Relaxed point defects in BCuSeS (Pna21)

Each is one defect in a periodic cell, named by the atoms that it adds and removes. Nearby atoms may have rearranged, and its site needn't be the most stable one. Unless it was free, the lattice is the bulk crystal's, which may come from another functional.

One S vacancy (B16Cu16S15Se16, charge +2), loosely relaxed in r2SCAN:
63
Lattice="-5.8542 -7.193 5.8594 5.8542 -7.193 5.8594 -5.8542 7.193 5.8594" pbc="T T T"
S 0.63 -2.561 2.376
S -2.287 -1.049 2.362
B -0.393 -1.017 2.896
Se -3.227 -2.806 4.969
Se -0.322 -0.754 5.015
S -3.528 -6.13 5.281
S 2.287 -6.139 5.329
S -0.604 -4.636 5.302
S -3.55 1.064 5.323
B -5.423 -6.251 5.823
B -2.486 -4.57 5.753
B 3.309 -4.593 5.823
B -5.451 1.002 5.802
B 0.398 -6.172 5.854
B -2.505 2.606 5.865
Cu 0.445 -2.752 6.035
Cu -2.476 -0.816 6.031
Cu -5.417 4.411 6.024
Se -2.895 -4.401 7.828
Se -5.44 -6.519 7.916
Se 3.24 -4.311 7.911
Se -5.463 0.7 7.92
Se 0.282 -6.335 7.962
Se -2.566 2.796 7.959
S 0.648 -9.648 8.163
S -2.301 -8.296 8.227
S 0.604 -2.494 8.246
S -2.167 -1.116 8.233
B 2.547 -9.775 8.728
B -0.423 -8.125 8.746
B -3.335 -9.85 8.765
B -0.331 -0.884 8.769
Cu 2.497 -6.356 8.935
Cu -0.755 -4.272 8.877
B -2.496 -2.816 8.923
B -6.81 -0.357 8.936
Cu -6.231 2.739 8.941
Cu -3.318 -6.448 9.002
Cu -6.631 -4.938 9.047
Cu -3.313 0.738 8.986
Se -3.274 -10.057 10.85
Se -0.361 -7.926 10.844
Se -3.221 -2.854 10.799
Se -6.254 -0.688 10.825
Se -9.126 -2.852 10.885
Se -0.316 -0.765 10.86
S -0.628 -4.652 11.144
S -0.648 -11.928 11.195
S -3.537 -6.094 11.177
S -6.469 -4.674 11.179
Cu 0.384 -10.066 11.319
B -5.41 -6.208 11.713
B -2.502 -4.562 11.718
Cu -2.521 -8.012 11.789
Cu -5.446 -2.748 11.78
Cu -8.36 -0.834 11.901
Cu -2.487 -0.832 11.856
Se -5.452 -6.35 13.816
Se -2.547 -4.328 13.791
S -2.397 -8.299 13.996
B -3.414 -9.842 14.677
Cu -3.257 -6.393 14.771
Cu -6.254 -4.298 14.845

One S vacancy (B16Cu16S15Se16, charge -2), loosely relaxed in r2SCAN:
63
Lattice="-5.8542 -7.193 5.8594 5.8542 -7.193 5.8594 -5.8542 7.193 5.8594" pbc="T T T"
S 0.623 -2.548 2.331
S -2.314 -1.111 2.334
B -0.407 -0.989 2.836
Se -0.343 -0.779 4.939
Se -3.382 -2.896 4.994
S -0.608 -4.682 5.242
S -3.557 -6.151 5.288
S 2.308 -6.159 5.28
S -3.532 1.04 5.283
B -5.455 -6.227 5.829
B 0.4 -6.223 5.799
B -2.512 -4.591 5.784
B 3.385 -4.624 5.8
B -5.451 0.919 5.783
B -2.506 2.59 5.786
Cu 0.444 -2.792 5.954
Cu -2.504 -0.908 5.977
Cu -5.422 4.401 5.968
Se 0.391 -6.487 7.918
Se -5.61 -6.39 7.918
Se -2.512 -4.428 7.853
Se 3.322 -4.34 7.913
Se -5.542 0.588 7.858
Se -2.601 2.803 7.899
Cu -4.974 -1.977 8.029
S 0.614 -9.749 8.176
S -2.315 -8.286 8.224
S 0.579 -2.569 8.184
S -2.176 -1.106 8.198
B -3.219 -2.647 8.562
B -3.341 -9.836 8.723
B -0.357 -0.96 8.692
B 2.514 -9.846 8.763
B -0.41 -8.201 8.763
B -6.628 -1.23 8.762
Cu -3.433 -6.376 8.853
Cu 2.542 -6.361 8.922
Cu -0.405 -4.49 8.913
Cu -3.381 0.738 8.909
Cu -6.231 2.691 8.875
Cu -6.421 -3.407 9.093
Se -3.276 -2.906 10.73
Se -3.253 -10.076 10.823
Se -9.133 -2.861 10.821
Se -6.238 -0.75 10.837
Se -0.322 -0.767 10.815
Se -0.266 -8.05 10.857
S -3.526 -6.147 11.098
S -6.482 -4.67 11.071
S -0.603 -4.706 11.126
S -0.6 -11.871 11.168
B -5.423 -6.216 11.598
B -2.502 -4.581 11.623
Cu -2.463 -8.048 11.816
Cu -5.403 -2.772 11.792
Cu -2.503 -0.912 11.805
Cu -8.356 -0.838 11.87
Se -5.536 -6.394 13.705
Se -2.55 -4.356 13.752
S -2.556 -8.196 14.076
B -3.441 -9.826 14.546
Cu -3.454 -6.252 14.799
Cu -6.297 -4.414 14.819

One S vacancy (B16Cu16S15Se16, charge +1, atomic moments summing to 0.6 μB), loosely relaxed in r2SCAN:
63
Lattice="-5.8542 -7.193 5.8594 5.8542 -7.193 5.8594 -5.8542 7.193 5.8594" pbc="T T T"
S -2.294 -1.045 2.342
S 0.616 -2.583 2.385
B -0.408 -1.029 2.891
Se -3.216 -2.808 4.926
Se -0.325 -0.751 5.008
S -3.546 -6.134 5.269
S 2.277 -6.139 5.336
S -3.552 1.061 5.328
S -0.637 -4.639 5.351
Cu -5.448 -2.887 5.485
B -5.428 -6.266 5.823
B -2.542 -4.57 5.812
B 3.315 -4.601 5.82
B -5.455 1.005 5.818
B 0.384 -6.171 5.879
B -2.509 2.604 5.863
Cu 0.446 -2.753 6.026
Cu -2.477 -0.827 6.043
Cu -5.422 4.411 6.027
Se -3.21 -4.27 7.754
Se -5.454 -6.54 7.918
Se 3.251 -4.315 7.909
Se -5.441 0.699 7.938
Se 0.257 -6.324 7.982
Se -2.571 2.796 7.959
S 0.64 -9.648 8.159
S 0.649 -2.491 8.233
S -2.129 -1.132 8.242
S -2.308 -8.285 8.25
B 2.543 -9.772 8.709
B -0.309 -0.89 8.744
B -3.342 -9.845 8.767
B -0.42 -8.128 8.752
Cu -3.269 -6.35 8.939
Cu 2.485 -6.355 8.938
Cu -0.775 -4.23 8.909
B -2.365 -2.868 8.933
Cu -6.609 -4.918 9.036
B -6.791 -0.346 8.957
Cu -3.275 0.699 8.992
Cu -6.231 2.714 8.987
Se -3.243 -2.875 10.786
Se -0.317 -0.772 10.848
Se -6.264 -0.69 10.849
Se -3.27 -10.055 10.855
Se -0.352 -7.937 10.858
Se -9.123 -2.846 10.888
S -3.523 -6.09 11.145
S -0.648 -11.936 11.177
S -6.474 -4.675 11.174
S -0.623 -4.663 11.157
B -5.392 -6.204 11.692
B -2.494 -4.548 11.72
Cu -2.519 -8.002 11.791
Cu -5.429 -2.762 11.776
Cu -2.493 -0.853 11.833
Cu -8.378 -0.828 11.924
Se -5.42 -6.355 13.797
Se -2.531 -4.326 13.789
S -2.356 -8.302 13.996
B -3.396 -9.834 14.671
Cu -3.226 -6.401 14.766
Cu -6.246 -4.326 14.821

One S vacancy (B16Cu16S15Se16, charge -1, atomic moments summing to 0.7 μB), loosely relaxed in r2SCAN:
63
Lattice="-5.8542 -7.193 5.8594 5.8542 -7.193 5.8594 -5.8542 7.193 5.8594" pbc="T T T"
S 0.618 -2.55 2.343
S -2.326 -1.104 2.344
B -0.42 -0.995 2.854
Se -3.403 -2.911 5
Se -0.368 -0.783 4.96
S -3.56 -6.159 5.289
S 2.307 -6.149 5.28
S -0.617 -4.683 5.256
S -3.538 1.042 5.279
B -5.46 -6.229 5.829
B 0.408 -6.229 5.789
B -2.52 -4.599 5.785
B 3.396 -4.616 5.8
B -5.456 0.94 5.775
B -2.504 2.596 5.778
Cu 0.443 -2.789 5.96
Cu -2.554 -0.934 5.995
Cu -5.432 4.402 5.983
Cu -4.899 -1.946 7.756
Se 0.373 -6.486 7.91
Se -5.613 -6.402 7.925
Se -2.55 -4.427 7.874
Se 3.368 -4.324 7.921
Se -5.542 0.612 7.862
Se -2.6 2.802 7.894
S 0.607 -9.745 8.185
S -2.318 -8.286 8.224
S 0.593 -2.565 8.188
S -2.224 -1.115 8.214
B -3.342 -9.841 8.73
B -3.218 -2.677 8.661
B -6.516 -1.186 8.748
B -0.372 -0.978 8.715
B 2.502 -9.838 8.76
B -0.419 -8.206 8.767
Cu -3.436 -6.396 8.869
Cu 2.531 -6.339 8.91
Cu -0.405 -4.484 8.903
Cu -3.391 0.76 8.903
Cu -6.253 2.712 8.889
Cu -6.291 -3.364 8.999
Se -3.258 -10.073 10.831
Se -9.141 -2.862 10.827
Se -3.283 -2.89 10.757
Se -6.225 -0.776 10.827
Se -0.336 -0.776 10.826
Se -0.271 -8.034 10.871
S -3.537 -6.159 11.107
S -6.479 -4.672 11.057
S -0.62 -4.694 11.125
S -0.593 -11.869 11.162
B -5.435 -6.223 11.607
B -2.52 -4.597 11.626
Cu -2.467 -8.051 11.826
Cu -5.417 -2.789 11.804
Cu -2.511 -0.888 11.82
Cu -8.358 -0.845 11.867
Se -5.551 -6.417 13.715
Se -2.566 -4.358 13.752
S -2.48 -8.219 14.078
B -3.414 -9.829 14.565
Cu -3.443 -6.295 14.787
Cu -6.3 -4.42 14.812

One S vacancy (B16Cu16S15Se16, charge -3, atomic moments summing to 0.6 μB), loosely relaxed in r2SCAN:
63
Lattice="-5.8542 -7.193 5.8594 5.8542 -7.193 5.8594 -5.8542 7.193 5.8594" pbc="T T T"
S 0.627 -2.537 2.342
S -2.295 -1.118 2.324
B -0.393 -0.978 2.846
Se -0.347 -0.765 4.947
Se -3.38 -2.881 4.988
S -0.609 -4.692 5.239
S -3.491 1.075 5.224
S 2.287 -6.159 5.251
S -3.561 -6.143 5.283
B -5.462 -6.207 5.817
B 0.394 -6.244 5.793
B -2.514 -4.58 5.77
B 3.362 -4.624 5.779
B -5.389 1.022 5.762
B -2.477 2.605 5.771
Cu 0.432 -2.786 5.938
Cu -2.525 -0.883 5.97
Cu -5.429 4.416 5.99
Se -5.523 0.673 7.75
Se -2.552 -4.384 7.836
Se 0.386 -6.471 7.907
Se -5.594 -6.372 7.919
Se 3.282 -4.357 7.881
Se -2.569 2.833 7.881
Cu -5.035 -1.889 8.116
S 0.628 -9.737 8.201
S -2.316 -8.27 8.228
S 0.536 -2.569 8.174
S -2.19 -1.063 8.193
B -3.256 -2.585 8.546
B -3.332 -9.818 8.728
B -0.371 -0.953 8.692
B 2.528 -9.849 8.764
B -0.403 -8.181 8.771
Cu -3.412 -6.351 8.863
Cu 2.557 -6.385 8.873
Cu -0.448 -4.488 8.881
Cu -3.424 0.793 8.871
Cu -6.192 2.678 8.87
Cu -6.368 -3.65 9.038
B -6.756 -1.677 9.008
Se -3.283 -2.895 10.721
Se -3.242 -10.044 10.83
Se -0.237 -7.977 10.842
Se -9.169 -2.871 10.817
Se -0.33 -0.761 10.819
Se -6.267 -0.813 10.878
S -3.506 -6.148 11.11
S -6.442 -4.67 11.092
S -0.606 -4.651 11.084
S -0.61 -11.863 11.155
B -5.413 -6.212 11.617
B -2.489 -4.565 11.621
Cu -2.519 -0.902 11.799
Cu -2.403 -8.025 11.872
Cu -5.371 -2.779 11.853
Cu -8.396 -0.841 11.875
Se -5.496 -6.404 13.719
Se -2.538 -4.364 13.758
S -2.515 -8.29 14.119
B -3.495 -9.84 14.552
Cu -3.399 -6.32 14.793
Cu -6.286 -4.418 14.803

One Se vacancy (B16Cu16S16Se15, charge +2), loosely relaxed in r2SCAN:
63
Lattice="-5.8542 -7.193 5.8594 5.8542 -7.193 5.8594 -5.8542 7.193 5.8594" pbc="T T T"
S 0.656 -2.413 2.309
S -2.264 -1.111 2.393
B -0.572 -1.378 3.173
Se -3.294 -2.843 4.967
Se -0.371 -0.808 5.063
S -3.52 -6.12 5.282
S 2.331 -6.145 5.294
S -0.606 -4.664 5.294
S -3.555 1.081 5.313
B 0.428 -6.223 5.817
B -2.503 -4.552 5.778
B 3.314 -4.595 5.813
B -5.449 1.015 5.819
B -2.51 2.602 5.848
Cu 0.46 -2.813 6.049
Cu -5.392 -2.663 6.009
Cu -2.556 -0.82 6.012
Cu -5.429 4.449 5.965
Se 0.383 -6.459 7.919
Se -2.719 -4.378 7.88
Se 3.322 -4.414 7.925
Se -5.528 0.821 7.928
Se -2.556 2.841 7.954
S 0.595 -9.734 8.222
S -2.323 -8.269 8.215
S 0.605 -2.599 8.25
S -5.219 -2.44 8.209
S -8.168 -1.101 8.226
S -2.308 -1.085 8.217
B 2.456 -9.841 8.741
B -0.421 -8.168 8.74
B -0.425 -1.043 8.713
B -3.317 -9.82 8.788
B -3.344 -2.596 8.753
B -6.284 -0.923 8.763
Cu -0.56 -4.499 8.889
Cu -3.359 0.82 8.928
Cu -6.293 2.892 8.918
Cu -3.111 -6.357 9.013
Cu 2.536 -6.42 8.96
Cu -6.351 -4.095 9.086
Se -0.361 -7.907 10.843
Se -0.301 -0.662 10.787
Se -3.272 -10.035 10.863
Se -9.114 -2.861 10.863
Se -3.252 -2.816 10.858
Se -6.205 -0.751 10.859
B 0.481 -13.228 11.051
S -0.638 -4.64 11.134
S -0.58 -11.766 11.248
S -3.549 -6.128 11.154
S -6.467 -4.704 11.173
B -5.412 -6.214 11.681
B -2.522 -4.564 11.681
Cu -5.412 -2.782 11.846
Cu -2.494 -8.022 11.873
Cu -8.353 -0.847 11.861
Cu -2.396 -0.817 11.884
Se -5.517 -6.486 13.75
Se -2.592 -4.359 13.781
B -3.33 -9.863 14.616
Cu -3.36 -6.398 14.758
Cu -6.236 -4.512 14.875

One Se vacancy (B16Cu16S16Se15, charge -2), loosely relaxed in r2SCAN:
63
Lattice="-5.8542 -7.193 5.8594 5.8542 -7.193 5.8594 -5.8542 7.193 5.8594" pbc="T T T"
S 0.645 -2.48 2.44
S -2.225 -1.071 2.462
B -0.369 -0.891 3.103
Se -3.219 -2.829 5.019
Se -0.309 -0.799 5.139
S -3.486 -6.06 5.278
S 2.376 -6.128 5.31
S -0.566 -4.66 5.326
S -3.515 1.073 5.297
B 0.468 -6.21 5.831
B 3.429 -4.56 5.802
B -5.411 0.999 5.819
B -2.458 2.607 5.815
B -5.357 -6.032 5.877
B -2.464 -4.565 5.877
Cu -5.375 -2.74 6.013
Cu 0.506 -2.811 6.074
Cu -2.48 -0.8 6.053
Cu -5.392 4.491 6.057
Cu -5.63 -6.664 7.723
Se 0.355 -6.434 7.928
Se 3.361 -4.394 7.922
Se -5.486 0.754 7.933
Se -2.578 2.829 7.905
Se -2.701 -4.457 7.976
S 0.647 -9.707 8.217
S -5.199 -2.537 8.236
S -8.134 -1.097 8.215
S -2.319 -8.241 8.259
S 0.65 -2.567 8.278
S -2.264 -1.1 8.258
B -3.317 -9.792 8.743
B -0.438 -8.179 8.73
B 2.536 -9.787 8.773
B -3.289 -2.649 8.766
B -6.244 -0.999 8.751
B -0.364 -0.987 8.787
Cu 2.515 -6.385 8.934
Cu -6.178 -4.52 8.885
Cu -0.517 -4.438 8.938
Cu -3.324 0.802 8.941
Cu -6.221 2.787 8.959
Se -3.234 -10.038 10.862
Se -0.318 -7.929 10.851
Se -9.074 -2.842 10.865
Se -3.204 -2.806 10.88
Se -6.176 -0.755 10.859
Se -0.234 -0.65 10.871
S -0.577 -11.776 11.064
S -3.527 -6.095 11.104
S -6.415 -4.71 11.137
S -0.586 -4.643 11.184
B -5.358 -6.237 11.715
B -2.509 -4.585 11.691
Cu -2.488 -7.982 11.838
Cu -5.38 -2.794 11.846
Cu -8.35 -0.781 11.908
Cu -2.346 -0.798 11.951
Se -5.446 -6.45 13.806
Se -2.537 -4.329 13.793
B -3.298 -9.846 14.628
Cu -6.284 -4.402 14.718
Cu -3.277 -6.364 14.796

One Se vacancy (B16Cu16S16Se15, charge +1, atomic moments summing to 0.5 μB), loosely relaxed in r2SCAN:
63
Lattice="-5.8542 -7.193 5.8594 5.8542 -7.193 5.8594 -5.8542 7.193 5.8594" pbc="T T T"
S 0.609 -2.492 2.38
S -2.241 -1.056 2.388
B -0.465 -1.086 3.058
Se -3.257 -2.831 4.968
Se -0.353 -0.798 5.053
S -3.52 -6.117 5.279
S 2.32 -6.14 5.287
S -0.607 -4.662 5.297
S -3.551 1.074 5.303
B 0.419 -6.22 5.817
B -2.5 -4.553 5.788
B 3.312 -4.591 5.812
B -5.446 1.003 5.812
B -2.516 2.603 5.842
Cu 0.449 -2.799 6.049
Cu -5.37 -2.678 5.993
Cu -2.522 -0.808 6.012
Cu -5.433 4.44 6.023
Se 0.355 -6.446 7.916
Se -2.697 -4.398 7.9
Se 3.33 -4.411 7.923
Se -5.519 0.774 7.92
Se -2.562 2.838 7.946
S 0.607 -9.726 8.229
S -2.347 -8.273 8.219
S -5.215 -2.478 8.203
S -8.166 -1.11 8.221
S -2.307 -1.094 8.221
S 0.611 -2.581 8.252
B 2.5 -9.792 8.731
B -0.434 -8.165 8.734
B -0.423 -1.032 8.727
B -3.373 -9.825 8.762
B -3.341 -2.614 8.759
B -6.279 -0.957 8.75
Cu 2.511 -6.396 8.95
Cu -0.523 -4.47 8.906
Cu -3.36 0.817 8.923
Cu -6.281 2.781 8.935
Cu -3.211 -6.376 9.015
Cu -6.317 -4.172 9.066
Se -0.363 -7.917 10.838
Se -0.306 -0.68 10.814
Se -3.278 -10.041 10.861
Se -9.135 -2.861 10.861
Se -3.256 -2.822 10.861
Se -6.212 -0.752 10.851
B 0.476 -13.249 11.081
S -0.632 -4.648 11.142
S -0.583 -11.777 11.231
S -3.557 -6.122 11.171
S -6.47 -4.696 11.183
B -5.437 -6.239 11.679
B -2.518 -4.566 11.689
Cu -2.498 -8.023 11.868
Cu -5.423 -2.772 11.86
Cu -8.363 -0.852 11.863
Cu -2.425 -0.814 11.882
Se -5.513 -6.481 13.757
Se -2.587 -4.344 13.785
B -3.328 -9.866 14.619
Cu -3.343 -6.393 14.752
Cu -6.241 -4.496 14.858

One Se vacancy (B16Cu16S16Se15, charge -1, atomic moments summing to 0.7 μB), loosely relaxed in r2SCAN:
63
Lattice="-5.8542 -7.193 5.8594 5.8542 -7.193 5.8594 -5.8542 7.193 5.8594" pbc="T T T"
S 0.655 -2.482 2.413
S -2.221 -1.053 2.422
B -0.355 -0.917 3.012
Se -3.22 -2.823 5.015
Se -0.303 -0.771 5.08
S -3.5 -6.09 5.291
S 2.364 -6.129 5.307
S -0.581 -4.662 5.325
S -3.516 1.074 5.298
B 0.459 -6.212 5.828
B -5.367 -6.121 5.842
B 3.412 -4.574 5.811
B -5.414 0.993 5.818
B -2.464 2.604 5.827
B -2.48 -4.567 5.871
Cu -5.378 -2.747 6.004
Cu -2.466 -0.801 6.045
Cu -5.398 4.446 6.044
Cu 0.487 -2.793 6.05
Cu -5.436 -6.535 7.839
Se 0.359 -6.43 7.929
Se 3.355 -4.394 7.927
Se -5.489 0.766 7.933
Se -2.561 2.825 7.923
Se -2.724 -4.463 7.964
S 0.656 -9.702 8.231
S -5.199 -2.515 8.225
S -8.139 -1.092 8.216
S -2.313 -8.245 8.262
S 0.642 -2.562 8.267
S -2.252 -1.104 8.254
B -3.303 -9.797 8.746
B -0.432 -8.17 8.736
B 2.55 -9.786 8.768
B -3.293 -2.649 8.76
B -6.249 -0.982 8.752
B -0.36 -0.984 8.78
Cu 2.516 -6.385 8.936
Cu -0.526 -4.436 8.925
Cu -3.324 0.796 8.939
Cu -6.214 -4.403 8.969
Cu -6.245 2.799 8.954
Se -3.233 -10.043 10.862
Se -0.32 -7.935 10.854
Se -9.08 -2.849 10.868
Se -3.22 -2.816 10.872
Se -6.174 -0.755 10.857
Se -0.256 -0.691 10.889
S -0.57 -11.819 11.123
S -3.525 -6.107 11.096
S -6.413 -4.707 11.169
S -0.596 -4.653 11.169
B -5.348 -6.237 11.713
B -2.51 -4.593 11.678
Cu -2.486 -7.991 11.842
Cu -5.385 -2.781 11.865
Cu -8.335 -0.802 11.907
Cu -2.391 -0.809 11.913
Se -5.449 -6.44 13.816
Se -2.549 -4.331 13.787
B -3.3 -9.844 14.628
Cu -3.285 -6.365 14.797
Cu -6.265 -4.398 14.771

One Cu vacancy (B16Cu15S16Se16, charge -1), loosely relaxed in r2SCAN:
63
Lattice="-5.8542 -7.193 5.8594 5.8542 -7.193 5.8594 -5.8542 7.193 5.8594" pbc="T T T"
S 0.614 -2.526 2.371
S -2.321 -1.083 2.374
B -0.427 -0.979 2.892
Se -3.405 -2.868 5.012
Se -0.358 -0.761 4.992
S -3.549 -6.134 5.3
S 2.311 -6.121 5.297
S -0.629 -4.657 5.297
S -3.533 1.076 5.295
B -5.46 -6.204 5.801
B 0.412 -6.207 5.818
B -2.541 -4.552 5.804
B 3.384 -4.59 5.806
B -5.45 0.963 5.795
B -2.496 2.614 5.809
Cu 0.435 -2.77 6.002
Cu -2.526 -0.884 5.974
Cu -5.42 4.422 6.007
Se -5.521 -6.442 7.919
Se 0.339 -6.433 7.923
Se -2.597 -4.348 7.916
Se 3.279 -4.349 7.922
Se -5.512 0.764 7.912
Se -2.58 2.851 7.915
S 0.605 -9.707 8.221
S -2.309 -8.26 8.237
S -5.228 -2.501 8.162
S 0.611 -2.527 8.223
S -8.157 -1.073 8.221
S -2.325 -1.07 8.211
B -3.388 -2.609 8.732
B -6.246 -0.995 8.733
B -0.436 -0.983 8.745
B -3.343 -9.804 8.758
B 2.497 -9.817 8.795
B -0.415 -8.156 8.794
Cu -3.367 -6.365 8.937
Cu 2.496 -6.364 8.933
Cu -6.256 -4.379 8.911
Cu -0.446 -4.423 8.934
Cu -3.362 0.832 8.932
Cu -6.289 2.769 8.937
Se -9.12 -2.843 10.847
Se -3.282 -2.85 10.845
Se -0.348 -0.768 10.846
Se -6.198 -0.748 10.845
Se -3.259 -10.035 10.856
Se -0.235 -8.015 10.88
S -6.454 -4.673 11.141
S -0.6 -11.85 11.178
S -3.523 -6.141 11.164
S -0.617 -4.666 11.156
B -5.425 -6.223 11.678
B -2.51 -4.575 11.681
Cu -2.4 -8.027 11.845
Cu -5.424 -2.765 11.868
Cu -8.346 -0.829 11.871
Cu -2.499 -0.833 11.867
Se -5.52 -6.437 13.782
Se -2.591 -4.348 13.788
B -3.343 -9.808 14.599
Cu -3.359 -6.371 14.796
Cu -6.294 -4.408 14.821

One B vacancy (B15Cu16S16Se16, charge -3), loosely relaxed in r2SCAN:
63
Lattice="-5.8542 -7.193 5.8594 5.8542 -7.193 5.8594 -5.8542 7.193 5.8594" pbc="T T T"
S 0.593 -2.52 2.368
S -2.309 -1.073 2.373
B -0.398 -0.936 2.99
Se -3.26 -2.859 4.976
Se -0.395 -0.751 5.068
S -3.425 -6.072 5.319
S 2.35 -6.077 5.299
S -0.522 -4.629 5.288
S -3.553 1.094 5.29
B -2.408 -4.638 5.742
B 0.477 -6.191 5.787
B 3.387 -4.455 5.751
B -5.448 0.989 5.805
B -2.506 2.638 5.823
Cu -5.448 -2.812 5.994
Cu 0.433 -2.743 6.02
Cu -2.569 -0.829 6.008
Cu -5.477 4.47 5.974
Se -5.548 -6.539 7.917
Se 0.345 -6.442 7.907
Se -2.573 -4.361 7.924
Se 3.276 -4.323 7.918
Se -5.51 0.739 7.909
Se -2.585 2.857 7.918
S 0.598 -9.724 8.228
S -2.325 -8.245 8.208
S -5.257 -2.568 8.226
S 0.625 -2.57 8.203
S -8.172 -1.074 8.23
S -2.35 -1.106 8.213
B -3.379 -9.784 8.734
B -0.438 -8.18 8.736
B -6.272 -1.012 8.738
B 2.505 -9.79 8.754
B -3.359 -2.639 8.754
B -0.463 -1.09 8.801
Cu -3.452 -6.356 8.939
Cu 2.498 -6.351 8.922
Cu -6.27 -4.542 8.936
Cu -0.441 -4.432 8.944
Cu -3.348 0.824 8.938
Cu -6.291 2.766 8.917
Se -0.269 -0.747 10.742
Se -3.34 -9.955 10.821
Se -0.334 -7.949 10.845
Se -6.135 -0.753 10.827
Se -9.125 -2.817 10.87
Se -3.271 -2.827 10.863
S -0.701 -11.816 11.177
S -3.55 -6.116 11.167
S -6.474 -4.667 11.166
S -0.619 -4.665 11.162
B -5.448 -6.22 11.735
B -2.523 -4.571 11.683
Cu -8.296 -0.78 11.842
Cu -2.352 -0.795 11.842
Cu -2.488 -8.011 11.864
Cu -5.423 -2.778 11.872
Se -5.535 -6.475 13.801
Se -2.607 -4.359 13.779
B -3.354 -9.823 14.628
Cu -3.362 -6.374 14.847
Cu -6.305 -4.435 14.846

One B vacancy (B15Cu16S16Se16, charge -2, atomic moments summing to 0.8 μB), loosely relaxed in r2SCAN:
63
Lattice="-5.8542 -7.193 5.8594 5.8542 -7.193 5.8594 -5.8542 7.193 5.8594" pbc="T T T"
S 0.593 -2.503 2.373
S -2.312 -1.077 2.379
B -0.411 -0.924 2.983
Se -3.261 -2.861 4.98
Se -0.388 -0.759 5.064
S -3.418 -6.062 5.316
S 2.352 -6.1 5.299
S -0.511 -4.624 5.284
S -3.55 1.089 5.291
B -2.393 -4.63 5.741
B 0.474 -6.192 5.789
B 3.374 -4.494 5.774
B -5.444 0.985 5.811
B -2.51 2.636 5.823
Cu -5.446 -2.805 5.995
Cu 0.447 -2.734 6.03
Cu -2.559 -0.832 6.003
Cu -5.491 4.46 5.985
Se -5.553 -6.523 7.9
Se 0.344 -6.443 7.908
Se -2.57 -4.358 7.919
Se 3.279 -4.331 7.923
Se -5.511 0.742 7.912
Se -2.59 2.859 7.918
S 0.598 -9.725 8.227
S -2.33 -8.245 8.208
S -5.255 -2.562 8.23
S 0.626 -2.562 8.213
S -8.173 -1.074 8.23
S -2.351 -1.103 8.212
B -3.375 -9.784 8.736
B -0.442 -8.178 8.735
B -6.273 -1.004 8.743
B 2.504 -9.798 8.757
B -3.356 -2.64 8.751
B -0.471 -1.085 8.809
Cu 2.494 -6.359 8.926
Cu -3.453 -6.347 8.927
Cu -6.264 -4.544 8.935
Cu -0.442 -4.432 8.942
Cu -3.35 0.824 8.936
Cu -6.29 2.776 8.91
Se -3.318 -9.974 10.83
Se -0.343 -7.948 10.844
Se -6.14 -0.751 10.832
Se -0.27 -0.735 10.757
Se -9.132 -2.812 10.873
Se -3.265 -2.827 10.861
S -0.699 -11.804 11.155
S -3.553 -6.114 11.16
S -6.474 -4.663 11.162
S -0.622 -4.674 11.156
B -5.445 -6.22 11.724
B -2.525 -4.572 11.684
Cu -8.297 -0.776 11.838
Cu -2.495 -8.01 11.866
Cu -5.42 -2.773 11.868
Cu -2.351 -0.81 11.851
Se -5.542 -6.476 13.794
Se -2.608 -4.361 13.778
B -3.35 -9.821 14.627
Cu -3.369 -6.382 14.847
Cu -6.303 -4.445 14.834

One interstitial S atom (B16Cu16S17Se16, charge -2), loosely relaxed in r2SCAN:
65
Lattice="-5.8542 -7.193 5.8594 5.8542 -7.193 5.8594 -5.8542 7.193 5.8594" pbc="T T T"
S 0.642 -2.552 2.331
S -2.328 -1.126 2.398
B -0.448 -1.048 2.9
Se -3.213 -2.938 4.984
Se -0.365 -0.825 5.024
S -0.636 -4.729 5.327
S -3.55 1.073 5.276
S 2.299 -6.058 5.387
B -5.423 -6.303 5.773
B -2.552 -4.828 5.787
B -5.438 0.994 5.773
B -2.485 2.592 5.814
B 0.425 -6.208 5.9
B 3.442 -4.575 5.861
Cu -5.38 4.434 5.92
Cu 0.525 -2.875 5.995
Cu -5.343 -2.79 6.007
Cu -2.574 -0.823 6.107
Se -2.957 -4.755 7.692
Se -5.795 0.812 7.818
Se -5.46 -6.584 7.918
Se 3.598 -4.524 7.94
Se -2.537 2.885 7.9
Se 0.315 -6.413 7.973
S 1.098 -2.69 8.139
S 0.619 -9.738 8.242
S -2.267 -8.287 8.185
S -5.073 -2.474 8.226
S -7.996 -1.238 8.214
S -1.538 -2.507 8.263
S -2.841 -0.273 8.429
B -3.287 -9.79 8.719
B -6.166 -1.006 8.723
B -1.044 -0.717 8.743
B 2.497 -9.852 8.781
B -0.397 -8.19 8.756
B -3.266 -2.086 8.848
Cu 2.49 -6.389 8.901
Cu -5.979 -4.44 8.943
Cu -3.34 -6.579 9.049
Cu -0.333 -4.297 8.975
Cu -6.242 2.833 9.006
Cu -3.962 1.488 9.09
Se -3.191 -10.027 10.829
Se -0.313 -7.965 10.835
Se -9.044 -2.901 10.828
Se -0.436 -0.77 10.8
Se -3.32 -2.78 10.931
Se -6.134 -0.755 10.851
S -9.428 0.897 10.973
S -0.544 -11.893 11.12
S -6.451 -4.711 11.134
S -0.62 -4.658 11.125
S -3.536 -6.123 11.189
B -5.462 -6.259 11.684
B -2.5 -4.54 11.682
Cu -8.299 -0.89 11.821
Cu -2.471 -8.013 11.877
Cu -5.458 -2.81 11.893
Cu -2.515 -0.775 11.925
Se -5.564 -6.548 13.743
Se -2.603 -4.393 13.799
B -3.062 -10.027 14.558
Cu -3.366 -6.577 14.631
Cu -6.234 -4.492 14.748
